Computed properties of ScCuSTe (C2/m)

This crystal was built from ScCuSSe (C2/m; itself a constructed crystal) by replacing Se by Te.

The geometry is from HSE06 (our DFT code, 420 eV cutoff) under symmetry constraints. Single-point runs followed with SCAN (VASP). Values from r2SCAN (our DFT code) and the machine-learned potential SevenNet-l3i5+D3(BJ) follow a separate relaxation.

Computing times, on virtual CPUs of a shared AMD EPYC server
Method | k-points | One run
HSE06 (our DFT code) | 7×4×7 | 56 s on 6 CPUs
r2SCAN (our DFT code) | 7×4×7 | 81 s on 1 CPU
SCAN (VASP) | 7×4×7 | not given
SevenNet-l3i5+D3(BJ) | n/a | under 1 s on 1 CPU
One run is the wall time to compute the 8-atom cell from scratch, at fixed geometry with those k-points, plus any analysis of its bands, orbitals and charges, which differs between methods.

Spin-orbit coupling is left out of the properties listed below, though the crystal holds Te. The formation energy's elemental references include the S8 molecule.

Monoclinic, C2/m (No. 12), with a = 14.449 Å, b = 3.874 Å, c = 6.879 Å, β = 112.3°
S 4i (0.6455, 0, 0.331)
Sc 4i (0.2544, 0, 0.278)
Cu 4i (0.0704, 0, 0.405)
Te 4i (0.1203, 0, 0.820)

At 0 K, HSE06 finds no imaginary vibration at the zone centre.

Property | Method and value
Band gap (eV) | HSE06 gives 0.92, r2SCAN gives 0.34, SCAN gives 0.42
Formation energy (eV/atom) | HSE06 gives −1.244, r2SCAN gives −1.214, SevenNet-l3i5+D3(BJ) gives −1.083
Volume per atom (Å³) | HSE06 gives 22.27, r2SCAN gives 21.96, SevenNet-l3i5+D3(BJ) gives 20.73
Bulk modulus (GPa) | SevenNet-l3i5+D3(BJ) gives 56
Harmonic-mean electron mass (m_e) | r2SCAN gives 0.991
Harmonic-mean hole mass (m_e) | r2SCAN gives 0.27
Shear modulus (GPa) | SevenNet-l3i5+D3(BJ) gives 24

In HSE06 the gap is indirect. N12 typically makes a semiconductor's gap 0.9 eV too narrow. N12 in the program VASP disagrees on the band gap, giving 0.00 eV. PBEsol in our DFT code disagrees on the band gap, giving 0.00 eV.